Relaxed surfaces of BaHg2Sn2 (P4/nmm)

Miller indices refer to the conventional cell with roughly a = 5.0 Å, c = 11.9 Å. A slab's termination, or an adsorbate's site, needn't be the most stable one. Unless it was free, the lattice is the bulk crystal's, which may come from another functional.

A (001) slab (4 Ba, 8 Hg and 8 Sn atoms), relaxed in r2SCAN with the first 6 atoms held:
20
Lattice="7.1061 0 0 0 7.1061 0 0 0 26.084" pbc="T T F"
Sn 1.777 0 12.241
Sn 5.33 3.553 12.241
Ba 5.33 0 13.572
Ba 1.777 3.553 13.572
Hg 1.777 0 15.029
Hg 5.33 3.553 15.029
Ba 1.777 -0.001 8.316
Ba 5.329 3.553 8.316
Sn 5.33 0 8.926
Sn 1.776 3.552 8.972
Hg 3.565 1.765 10.729
Hg 7.096 1.766 10.717
Hg 3.563 5.34 10.717
Hg 7.095 5.341 10.729
Sn 3.758 1.572 16.712
Sn 6.902 5.534 16.713
Sn 6.816 1.486 16.913
Sn 3.843 5.619 16.911
Hg 1.777 3.553 17.402
Hg 5.312 7.096 19.913

A (112) slab (8 Ba, 16 Hg and 16 Sn atoms), relaxed in r2SCAN with the first 20 atoms held:
40
Lattice="7.1061 0 0 0 13.7242 0 0 0 26.4005" pbc="T T F"
Sn 3.553 10.412 10.94
Hg 3.553 3.612 10.977
Ba 0 11.551 11.629
Sn 1.777 1.343 11.68
Sn 5.33 1.343 11.68
Ba 0 4.859 11.732
Hg 1.777 8.205 11.68
Hg 5.33 8.205 11.68
Sn 3.553 5.998 12.421
Hg 3.553 12.798 12.383
Hg 0 1.773 14.017
Sn 0 8.573 13.979
Hg 1.777 6.365 14.72
Hg 5.33 6.365 14.72
Ba 3.553 9.711 14.669
Sn 1.777 13.227 14.72
Sn 5.33 13.227 14.72
Ba 3.553 3.019 14.772
Hg 0 10.958 15.423
Sn 0 4.158 15.461
Sn 0 12.075 7.535
Hg 0 5.059 8.391
Sn 1.993 2.915 8.59
Sn 5.113 2.915 8.59
Hg 1.767 10.135 8.628
Hg 5.339 10.135 8.628
Ba 3.553 13.271 8.629
Ba 3.553 6.646 8.89
Sn 0 7.844 9.085
Hg 0 0.655 9.211
Hg 3.553 0.191 17.19
Sn 3.553 6.726 17.316
Ba 0 7.924 17.51
Ba 0 1.299 17.772
Hg 1.786 4.435 17.772
Hg 5.32 4.435 17.772
Sn 1.56 11.656 17.81
Sn 5.546 11.656 17.81
Hg 3.553 9.511 18.009
Sn 3.553 2.496 18.866

A (111) slab (8 Ba, 16 Hg and 16 Sn atoms), relaxed in r2SCAN with the first 14 atoms held:
40
Lattice="7.1061 0 0 3.553 12.267 0 0 0 29.403" pbc="T T F"
Sn 3.553 8.254 12.565
Sn 1.777 3.561 13.001
Sn 5.33 3.561 13.001
Sn 7.106 11.134 13.437
Ba 7.106 0.141 13.822
Hg 3.553 1.536 14.245
Hg 5.33 9.18 14.701
Hg 8.883 9.18 14.701
Hg 7.106 4.556 15.158
Ba 3.553 5.951 15.58
Sn 7.106 7.225 15.966
Sn 1.777 2.532 16.402
Sn 5.33 2.532 16.402
Sn 3.553 10.105 16.838
Hg 5.233 11.048 7.981
Hg 6.965 6.308 8.943
Sn 7.158 9.117 8.899
Ba 3.516 7.822 9.026
Sn 5.005 4.306 9.544
Sn 1.957 4.383 9.623
Sn 3.572 12.043 10.087
Ba 3.555 1.073 10.504
Hg 7.074 2.507 10.768
Hg 8.796 10.125 11.121
Hg 5.462 10.067 11.175
Hg 3.577 5.579 11.846
Ba 7.115 6.965 12.347
Ba 7.097 11.394 17.056
Hg 7.082 0.513 17.557
Hg 8.75 8.292 18.228
Hg 5.416 8.235 18.282
Hg 3.586 3.585 18.635
Ba 7.104 5.02 18.899
Sn 3.534 6.316 19.316
Sn 1.596 1.709 19.78
Sn 5.654 1.786 19.859
Ba 3.59 10.537 20.377
Sn 7.054 9.242 20.504
Hg 7.247 12.051 20.46
Hg 8.979 7.311 21.422

A (100) slab (6 Ba, 12 Hg and 12 Sn atoms), relaxed in r2SCAN with the first 10 atoms held:
30
Lattice="5.0248 0 0 0 11.7412 0 0 0 28.3619" pbc="T T F"
Hg 1.256 0 12.925
Ba 3.769 2.836 12.925
Sn 1.256 5.871 12.925
Hg 3.769 7.448 12.925
Sn 3.769 10.236 12.925
Hg 3.769 0 15.437
Sn 1.256 1.505 15.437
Hg 1.256 4.293 15.437
Sn 3.769 5.871 15.437
Ba 1.256 8.905 15.437
Hg 1.256 0.051 7.596
Sn 3.769 10.456 7.706
Sn 1.256 5.952 7.991
Hg 3.769 7.644 7.953
Ba 3.769 2.862 8.123
Sn 1.256 1.451 10.305
Sn 3.769 5.925 10.344
Hg 1.256 4.271 10.45
Ba 1.256 8.941 10.449
Hg 3.769 11.634 10.356
Ba 3.769 2.8 17.913
Hg 3.769 7.47 17.912
Hg 1.256 0.107 18.006
Sn 1.256 5.817 18.018
Sn 3.769 10.29 18.057
Ba 1.256 8.879 20.239
Hg 1.256 4.097 20.409
Sn 3.769 5.789 20.371
Sn 1.256 1.285 20.656
Hg 3.769 11.69 20.766
